Relaxed surfaces of Ag3K3Na2Sn4O12 (C2/m)

Miller indices refer to the conventional cell with roughly a = 5.6 Å, b = 9.7 Å, c = 12.3 Å, beta = 89.7°. A slab's termination, or an adsorbate's site, needn't be the most stable one. Unless it was free, the lattice is the bulk crystal's, which may come from another functional.

A (001) slab (3 Ag, 3 K, 2 Na, 12 O and 4 Sn atoms), relaxed in r2SCAN with the first 9 atoms held:
24
Lattice="5.6245 0 0 -2.8122 4.8752 0 0 0 25.9365" pbc="T T F"
K 0.025 0 11.933
K 2.837 1.512 11.933
K 0.025 3.363 11.933
O 0.855 1.805 13.846
O 3.668 3.07 13.846
O 3.969 0 13.872
Sn -0.913 1.626 14.983
Sn 1.9 3.249 14.983
Na 1.897 0 15.147
Na 3.746 0 7.262
O 0.273 0 7.874
O 2.677 1.871 7.863
O -0.135 3.004 7.863
Sn 0.945 1.63 8.924
Sn -1.867 3.246 8.924
O 1.657 0 10.091
O -0.792 1.849 10.141
O 2.021 3.026 10.141
O 5.361 0 16.184
O 2.983 1.881 16.184
O 0.171 2.994 16.184
Ag 3.572 0 17.818
Ag 1.069 1.444 17.818
Ag -1.743 3.432 17.818
